Relaxed structures from a DFT study of InCl3 adsorbed on hydroxylated wurtzite ZnO(10-10), with 3.0 terminal OH, 3.0 bridging OH and 3.0 H2O per nm²

They can include metastable forms and reference structures, such as a clean host or a free molecule. Learned potentials proposed many of the starting structures, and made any amorphous part.

A slab (Cl3H32InO80Zn64), relaxed in r2SCAN+rVV10 with the first 88 atoms held:
180
Lattice="12.9027 0 0 0 10.3924 0 0 0 35" pbc="T T F"
H 1.854 4.167 5.003
H 8.318 4.17 5.008
H 1.847 9.373 5
H 8.319 9.37 5.009
H 6.069 4.037 5.57
H 12.515 4.037 5.569
H 6.075 9.238 5.571
H 12.517 9.236 5.568
O 1.286 4.003 5.761
O 5.088 4.026 5.765
O 7.744 4.007 5.762
O 11.533 4.026 5.764
O 1.282 9.206 5.76
O 5.092 9.226 5.764
O 7.747 9.205 5.763
O 11.533 9.224 5.76
H 4.942 3.122 6.176
H 11.389 3.121 6.174
H 4.946 8.321 6.171
H 11.388 8.32 6.169
H 1.544 2.453 6.562
H 7.999 2.456 6.565
H 1.546 7.647 6.561
H 8.002 7.651 6.565
O 4.84 1.925 7.349
O 11.291 1.925 7.347
Zn 1.596 5.087 7.326
Zn 8.048 5.091 7.327
O 4.841 7.121 7.347
O 11.292 7.121 7.347
Zn 1.595 10.286 7.326
Zn 8.048 10.287 7.33
Zn 4.858 0.016 7.388
Zn 11.307 0.016 7.384
O 1.598 1.899 7.387
O 8.049 1.902 7.389
Zn 4.857 5.213 7.388
Zn 11.308 5.212 7.388
O 1.599 7.095 7.386
O 8.051 7.097 7.39
Zn 3.285 2.573 8.286
Zn 6.37 2.577 8.334
Zn 9.738 2.574 8.288
Zn 12.822 2.575 8.333
O 3.223 4.545 8.29
O 9.675 4.546 8.292
Zn 3.287 7.769 8.285
Zn 6.372 7.772 8.333
Zn 9.739 7.77 8.288
Zn 12.823 7.772 8.332
O 3.223 9.742 8.289
O 9.676 9.742 8.292
O 0.008 4.541 8.365
O 6.46 4.542 8.366
O 0.007 9.737 8.365
O 6.46 9.737 8.367
O 3.217 1.942 10.145
O 9.669 1.943 10.146
O 3.217 7.139 10.144
O 9.669 7.139 10.147
O 0 1.941 10.18
O 6.451 1.942 10.181
Zn 0.002 5.164 10.217
Zn 3.221 5.161 10.169
Zn 6.453 5.164 10.218
Zn 9.673 5.161 10.171
O 0 7.138 10.18
O 6.451 7.138 10.181
Zn 0.001 10.359 10.217
Zn 3.221 10.357 10.169
Zn 6.452 10.36 10.218
Zn 9.673 10.357 10.171
Zn 1.617 2.58 11.08
Zn 4.825 2.575 11.082
Zn 8.068 2.58 11.08
Zn 11.278 2.576 11.082
O 1.624 4.546 11.136
O 4.824 4.545 11.131
O 8.075 4.546 11.136
O 11.277 4.545 11.132
Zn 1.617 7.777 11.079
Zn 4.826 7.771 11.081
Zn 8.068 7.777 11.08
Zn 11.279 7.772 11.082
O 1.623 9.742 11.136
O 4.824 9.74 11.131
O 8.075 9.743 11.136
O 11.276 9.74 11.132
O 1.59 1.952 12.949
O 4.827 1.953 12.952
O 8.05 1.96 12.954
O 11.297 1.962 12.961
Zn 1.61 5.197 12.986
Zn 4.825 5.187 12.978
Zn 8.058 5.198 12.981
Zn 11.306 5.187 12.982
O 1.586 7.165 12.957
O 4.825 7.158 12.95
O 8.065 7.17 12.956
O 11.306 7.162 12.962
Zn 1.599 10.374 12.997
Zn 4.835 10.375 12.983
Zn 8.076 10.386 12.993
Zn 11.302 10.384 12.985
Zn 0.007 2.585 13.923
Zn 3.204 2.584 13.88
Zn 6.431 2.569 13.895
Zn 9.67 2.583 13.867
O 6.448 4.541 13.883
O 0.009 4.562 13.929
O 3.216 4.555 13.899
O 9.675 4.553 13.876
Zn 3.203 7.77 13.903
Zn 6.439 7.791 13.877
Zn 9.687 7.8 13.874
O 3.22 9.743 13.891
O 6.463 9.766 13.922
O 9.69 9.775 13.942
Zn 0.001 7.764 13.96
O 12.89 9.748 13.957
O 3.194 1.944 15.715
O 9.634 1.938 15.732
Zn 6.346 5.199 15.725
Zn 9.764 5.259 15.693
O 3.182 7.152 15.744
O 6.418 7.163 15.733
O 9.705 7.225 15.734
Zn 3.306 10.376 15.739
O 6.427 1.94 15.785
O 12.883 1.932 15.793
Zn 3.285 5.191 15.756
Zn 12.872 5.22 15.79
Zn 6.372 10.362 15.789
Zn 9.756 10.374 15.795
Zn 12.865 10.356 15.813
O 12.901 7.195 15.853
Zn 8.03 2.604 16.612
Zn 11.26 2.676 16.608
O 8.07 4.578 16.571
O 11.281 4.576 16.649
Zn 4.782 2.618 16.706
O 1.614 4.473 16.672
O 4.838 4.517 16.692
Zn 8.046 7.641 16.702
Zn 4.803 7.808 16.7
O 1.651 9.697 16.668
O 4.835 9.717 16.727
O 8.068 9.675 16.684
Zn 1.612 2.489 16.788
Zn 11.297 7.776 16.849
Zn 1.62 7.694 16.901
O 11.285 9.779 16.878
H 8.062 5.099 17.431
H 1.726 5.042 17.5
H 1.703 10.243 17.503
H 8.182 9.878 17.634
H 4.72 0.518 17.901
H 11.012 5.641 17.898
H 4.86 5.719 17.901
O 1.929 1.369 18.307
O 4.574 1.422 18.308
O 2.106 6.414 18.288
O 8.202 6.525 18.256
O 10.818 6.52 18.335
O 4.697 6.616 18.31
O 10.849 1.984 18.417
H 3.587 1.423 18.505
H 9.826 6.533 18.484
H 3.705 6.568 18.495
O 8.274 2.29 18.574
H 9.264 2.137 18.671
H 7.637 6.722 19.008
In 11.435 10.364 18.984
H 1.419 1.485 19.122
H 7.836 1.59 19.072
H 11.294 2.485 19.119
H 1.605 6.554 19.097
Cl 0.109 8.529 19.166
Cl 9.191 9.66 19.594
Cl 12.564 1.226 20.738

A slab (Cl3H32InO80Zn64), relaxed in r2SCAN+rVV10 with the first 88 atoms held:
180
Lattice="12.9027 0 0 0 10.3924 0 0 0 35" pbc="T T F"
H 1.854 4.167 5.003
H 8.318 4.17 5.008
H 1.847 9.373 5
H 8.319 9.37 5.009
H 6.069 4.037 5.57
H 12.515 4.037 5.569
H 6.075 9.238 5.571
H 12.517 9.236 5.568
O 1.286 4.003 5.761
O 5.088 4.026 5.765
O 7.744 4.007 5.762
O 11.533 4.026 5.764
O 1.282 9.206 5.76
O 5.092 9.226 5.764
O 7.747 9.205 5.763
O 11.533 9.224 5.76
H 4.942 3.122 6.176
H 11.389 3.121 6.174
H 4.946 8.321 6.171
H 11.388 8.32 6.169
H 1.544 2.453 6.562
H 7.999 2.456 6.565
H 1.546 7.647 6.561
H 8.002 7.651 6.565
O 4.84 1.925 7.349
O 11.291 1.925 7.347
Zn 1.596 5.087 7.326
Zn 8.048 5.091 7.327
O 4.841 7.121 7.347
O 11.292 7.121 7.347
Zn 1.595 10.286 7.326
Zn 8.048 10.287 7.33
Zn 4.858 0.016 7.388
Zn 11.307 0.016 7.384
O 1.598 1.899 7.387
O 8.049 1.902 7.389
Zn 4.857 5.213 7.388
Zn 11.308 5.212 7.388
O 1.599 7.095 7.386
O 8.051 7.097 7.39
Zn 3.285 2.573 8.286
Zn 6.37 2.577 8.334
Zn 9.738 2.574 8.288
Zn 12.822 2.575 8.333
O 3.223 4.545 8.29
O 9.675 4.546 8.292
Zn 3.287 7.769 8.285
Zn 6.372 7.772 8.333
Zn 9.739 7.77 8.288
Zn 12.823 7.772 8.332
O 3.223 9.742 8.289
O 9.676 9.742 8.292
O 0.008 4.541 8.365
O 6.46 4.542 8.366
O 0.007 9.737 8.365
O 6.46 9.737 8.367
O 3.217 1.942 10.145
O 9.669 1.943 10.146
O 3.217 7.139 10.144
O 9.669 7.139 10.147
O 0 1.941 10.18
O 6.451 1.942 10.181
Zn 0.002 5.164 10.217
Zn 3.221 5.161 10.169
Zn 6.453 5.164 10.218
Zn 9.673 5.161 10.171
O 0 7.138 10.18
O 6.451 7.138 10.181
Zn 0.001 10.359 10.217
Zn 3.221 10.357 10.169
Zn 6.452 10.36 10.218
Zn 9.673 10.357 10.171
Zn 1.617 2.58 11.08
Zn 4.825 2.575 11.082
Zn 8.068 2.58 11.08
Zn 11.278 2.576 11.082
O 1.624 4.546 11.136
O 4.824 4.545 11.131
O 8.075 4.546 11.136
O 11.277 4.545 11.132
Zn 1.617 7.777 11.079
Zn 4.826 7.771 11.081
Zn 8.068 7.777 11.08
Zn 11.279 7.772 11.082
O 1.623 9.742 11.136
O 4.824 9.74 11.131
O 8.075 9.743 11.136
O 11.276 9.74 11.132
O 8.035 1.953 12.943
O 11.274 1.957 12.942
O 1.62 1.955 12.958
O 4.806 1.964 12.972
Zn 1.625 5.196 12.986
Zn 4.817 5.182 12.984
Zn 8.06 5.202 12.98
Zn 11.293 5.19 12.982
O 1.6 7.166 12.96
O 4.821 7.158 12.956
O 8.069 7.174 12.959
O 11.301 7.161 12.96
Zn 1.614 10.378 12.988
Zn 4.84 10.387 12.976
Zn 8.08 10.381 12.992
Zn 11.294 10.381 12.983
Zn 6.434 2.592 13.891
Zn 9.653 2.581 13.868
Zn 12.896 2.605 13.858
O 3.218 4.549 13.928
O 0.013 4.576 13.906
O 6.447 4.564 13.891
O 9.667 4.553 13.879
Zn 3.204 7.766 13.915
Zn 6.444 7.767 13.885
Zn 9.692 7.796 13.896
O 0.002 9.726 13.904
O 6.452 9.748 13.919
O 3.237 9.75 13.922
O 9.687 9.77 13.94
Zn 3.203 2.579 13.955
Zn -0.001 7.746 13.96
Zn 3.242 0.022 15.738
Zn 6.477 0.039 15.734
O 9.61 1.921 15.708
O 12.832 1.927 15.681
Zn 9.756 5.253 15.704
Zn 12.852 10.356 15.74
O 3.164 1.961 15.846
O 6.441 1.972 15.758
Zn 3.278 5.166 15.79
Zn 6.373 5.158 15.757
Zn 12.868 5.21 15.776
O 6.429 7.148 15.751
O 3.189 7.15 15.764
O 9.718 7.218 15.751
Zn 9.782 10.366 15.806
O 12.899 7.179 15.85
Zn 11.249 2.66 16.604
O 8.084 4.539 16.618
O 11.287 4.564 16.622
O 1.652 9.67 16.642
Zn 8.088 2.555 16.711
O 1.603 4.435 16.691
O 4.84 4.514 16.722
Zn 8.072 7.638 16.73
Zn 4.818 7.708 16.7
O 4.861 9.704 16.707
O 8.064 9.659 16.663
Zn 1.478 2.449 16.799
Zn 4.823 2.604 16.797
O 11.334 9.79 16.831
Zn 1.589 7.663 16.923
Zn 11.313 7.803 16.905
H 1.704 5.005 17.518
H 8.074 5.083 17.466
H 1.522 10.168 17.489
H 4.906 10.296 17.52
H 8.228 9.874 17.61
H 11.023 5.61 17.867
H 4.863 5.708 17.958
O 0.878 1.256 18.22
O 5.137 1.363 18.281
O 10.723 2.017 18.349
O 2.115 6.382 18.301
O 8.198 6.505 18.269
O 10.844 6.481 18.329
O 4.683 6.609 18.353
O 7.649 1.958 18.54
H 9.859 6.504 18.494
H 3.68 6.552 18.514
H 6.692 1.638 18.598
In 11.675 0.196 18.9
H 8.252 1.332 18.983
H 7.679 6.731 19.045
H 1.079 1.486 19.139
H 4.596 1.482 19.067
H 10.939 2.625 19.068
H 1.61 6.538 19.107
Cl 0.118 8.523 19.116
Cl 9.344 9.688 19.41
Cl 12.325 1.184 21.006

A slab (Cl3H32InO80Zn64), relaxed in r2SCAN+rVV10 with the first 88 atoms held:
180
Lattice="12.9027 0 0 0 10.3924 0 0 0 35" pbc="T T F"
H 1.854 4.167 5.003
H 8.318 4.17 5.008
H 1.847 9.373 5
H 8.319 9.37 5.009
H 6.069 4.037 5.57
H 12.515 4.037 5.569
H 6.075 9.238 5.571
H 12.517 9.236 5.568
O 1.286 4.003 5.761
O 5.088 4.026 5.765
O 7.744 4.007 5.762
O 11.533 4.026 5.764
O 1.282 9.206 5.76
O 5.092 9.226 5.764
O 7.747 9.205 5.763
O 11.533 9.224 5.76
H 4.942 3.122 6.176
H 11.389 3.121 6.174
H 4.946 8.321 6.171
H 11.388 8.32 6.169
H 1.544 2.453 6.562
H 7.999 2.456 6.565
H 1.546 7.647 6.561
H 8.002 7.651 6.565
O 4.84 1.925 7.349
O 11.291 1.925 7.347
Zn 1.596 5.087 7.326
Zn 8.048 5.091 7.327
O 4.841 7.121 7.347
O 11.292 7.121 7.347
Zn 1.595 10.286 7.326
Zn 8.048 10.287 7.33
Zn 4.858 0.016 7.388
Zn 11.307 0.016 7.384
O 1.598 1.899 7.387
O 8.049 1.902 7.389
Zn 4.857 5.213 7.388
Zn 11.308 5.212 7.388
O 1.599 7.095 7.386
O 8.051 7.097 7.39
Zn 3.285 2.573 8.286
Zn 6.37 2.577 8.334
Zn 9.738 2.574 8.288
Zn 12.822 2.575 8.333
O 3.223 4.545 8.29
O 9.675 4.546 8.292
Zn 3.287 7.769 8.285
Zn 6.372 7.772 8.333
Zn 9.739 7.77 8.288
Zn 12.823 7.772 8.332
O 3.223 9.742 8.289
O 9.676 9.742 8.292
O 0.008 4.541 8.365
O 6.46 4.542 8.366
O 0.007 9.737 8.365
O 6.46 9.737 8.367
O 3.217 1.942 10.145
O 9.669 1.943 10.146
O 3.217 7.139 10.144
O 9.669 7.139 10.147
O 0 1.941 10.18
O 6.451 1.942 10.181
Zn 0.002 5.164 10.217
Zn 3.221 5.161 10.169
Zn 6.453 5.164 10.218
Zn 9.673 5.161 10.171
O 0 7.138 10.18
O 6.451 7.138 10.181
Zn 0.001 10.359 10.217
Zn 3.221 10.357 10.169
Zn 6.452 10.36 10.218
Zn 9.673 10.357 10.171
Zn 1.617 2.58 11.08
Zn 4.825 2.575 11.082
Zn 8.068 2.58 11.08
Zn 11.278 2.576 11.082
O 1.624 4.546 11.136
O 4.824 4.545 11.131
O 8.075 4.546 11.136
O 11.277 4.545 11.132
Zn 1.617 7.777 11.079
Zn 4.826 7.771 11.081
Zn 8.068 7.777 11.08
Zn 11.279 7.772 11.082
O 1.623 9.742 11.136
O 4.824 9.74 11.131
O 8.075 9.743 11.136
O 11.276 9.74 11.132
O 11.271 7.147 12.945
Zn 1.611 0.004 12.98
O 1.617 1.974 12.956
O 4.853 1.965 12.964
O 8.039 1.967 12.958
O 11.281 1.965 12.954
Zn 1.629 5.188 12.993
Zn 4.849 5.183 12.987
Zn 8.051 5.178 12.997
Zn 11.289 5.177 12.983
O 8.034 7.149 12.951
O 1.601 7.156 12.951
O 4.848 7.155 12.959
Zn 4.854 10.383 12.981
Zn 8.058 10.39 12.988
Zn 11.276 10.387 12.977
Zn 3.235 2.601 13.882
Zn 9.656 2.575 13.904
Zn 12.896 2.595 13.884
O 9.673 4.546 13.889
O 0.014 4.569 13.919
O 3.239 4.576 13.949
Zn 3.224 7.778 13.861
Zn 6.453 7.777 13.933
Zn 9.651 7.781 13.874
Zn 12.877 7.772 13.873
O 3.224 9.749 13.882
O 12.901 9.744 13.882
O 6.457 9.754 13.931
O 9.669 9.752 13.897
Zn 6.455 2.565 13.962
O 6.44 4.549 13.957
Zn 12.801 0.017 15.722
Zn 3.316 0.059 15.701
O 3.252 2.024 15.744
O 9.642 1.957 15.745
O 12.886 1.977 15.745
Zn 9.767 5.181 15.737
O 3.182 7.128 15.722
O 9.64 7.14 15.708
Zn 6.416 0.01 15.796
Zn 3.305 5.171 15.806
Zn 6.419 5.158 15.812
Zn 12.831 5.17 15.786
O 6.419 7.128 15.808
O 12.861 7.14 15.753
Zn 9.738 10.388 15.753
O 6.455 1.986 15.853
Zn 1.568 7.817 16.553
Zn 4.791 7.852 16.641
O 1.616 9.775 16.583
Zn 1.607 2.461 16.737
Zn 11.261 2.618 16.701
O 1.615 4.486 16.7
O 8.111 4.497 16.656
O 11.293 4.527 16.728
Zn 11.23 7.817 16.684
O 8.068 9.665 16.667
O 11.295 9.718 16.688
O 4.827 9.755 16.662
Zn 4.851 2.577 16.842
Zn 8.062 7.682 16.789
Zn 8.075 2.491 16.904
O 4.845 4.572 16.874
H 1.611 10.316 17.438
H 8.165 5.033 17.495
H 8.186 10.236 17.494
H 1.682 4.767 17.631
H 4.585 0.438 17.894
H 11.317 0.521 17.886
H 11.195 5.735 17.912
O 8.57 1.197 18.281
O 1.763 1.296 18.261
O 4.407 1.32 18.337
O 11.159 1.415 18.306
O 8.407 6.57 18.306
O 11.04 6.642 18.307
O 1.73 7.074 18.404
O 4.308 7.117 18.426
H 3.421 1.339 18.5
H 10.168 1.366 18.492
H 10.049 6.636 18.497
H 2.707 7.09 18.64
H 1.207 1.502 19.018
In 4.998 5.123 18.994
H 8.065 1.331 19.089
H 7.89 6.682 19.117
H 4.724 7.623 19.141
Cl 6.649 3.35 19.161
H 1.181 7.213 19.181
Cl 2.865 4.225 19.637
Cl 6.115 6.451 20.705
